Relaxed point defects in MgB2 (P6/mmm)

Each is one defect in a periodic cell, named by the atoms that it adds and removes. Nearby atoms may have rearranged, and its site needn't be the most stable one. Unless it was free, the lattice is the bulk crystal's, which may come from another functional.

Nb in place of one Mg atom (B48Mg23Nb), relaxed in r2SCAN:
72
Lattice="6.1355 0 -7.0274 -3.0677 5.3135 -7.0274 3.0677 5.3135 7.0274" pbc="T T T"
Mg 3.068 5.313 -10.555
B 3.073 3.536 -8.793
B 1.526 4.429 -8.793
B 4.605 4.421 -8.793
B 1.526 6.198 -8.793
B 4.605 6.206 -8.793
B 3.073 7.091 -8.793
Mg 1.534 2.657 -7.027
Mg 4.596 2.666 -7.027
Mg 0.011 5.313 -7.027
Mg 3.068 5.313 -7.033
Mg 4.596 7.961 -7.027
B 4.605 0.882 -5.31
B 3.054 1.777 -5.275
B 6.137 1.766 -5.31
B 0.012 3.534 -5.275
B 3.07 3.539 -5.271
B 6.137 3.557 -5.275
B -1.539 4.429 -5.31
B 1.53 4.428 -5.271
B 4.603 4.424 -5.271
B -1.539 6.198 -5.31
B 1.53 6.199 -5.271
B 4.603 6.203 -5.271
B 0.012 7.093 -5.275
B 3.07 7.088 -5.271
B 6.137 7.07 -5.275
B 3.054 8.85 -5.275
B 6.137 8.861 -5.31
B 4.605 9.745 -5.31
Mg 3.068 0 -3.514
Mg -1.534 2.657 -3.514
Mg 1.531 2.653 -3.506
Mg 4.604 2.653 -3.521
Mg -0.005 5.313 -3.521
Mg 3.068 5.313 -3.514
Mg 6.14 5.313 -3.506
Mg 1.531 7.974 -3.506
Mg 4.604 7.974 -3.521
B 3.081 1.777 -1.752
B 3.065 3.539 -1.757
B 6.124 3.534 -1.752
B -0.002 3.557 -1.752
B 1.532 4.424 -1.757
B 4.605 4.428 -1.757
B 1.532 6.203 -1.757
B 4.605 6.199 -1.757
B -0.002 7.07 -1.752
B 3.065 7.088 -1.757
B 6.124 7.093 -1.752
B 3.081 8.85 -1.752
B 1.53 0.882 -1.717
B -0.002 1.766 -1.717
B 7.675 4.429 -1.717
B 7.675 6.198 -1.717
B -0.002 8.861 -1.717
B 1.53 9.745 -1.717
Nb 0 0 0
Mg 1.539 2.666 0
Mg 4.602 2.657 0
Mg 0 5.313 0
Mg 3.068 5.313 0.006
Mg 6.124 5.313 0
Mg 1.539 7.961 0
B 3.063 3.536 1.765
B 1.531 4.421 1.765
B 4.609 4.429 1.765
B 1.531 6.206 1.765
B 4.609 6.198 1.765
B 3.063 7.091 1.765
Mg 1.534 2.657 3.514
Mg 3.068 5.313 3.528
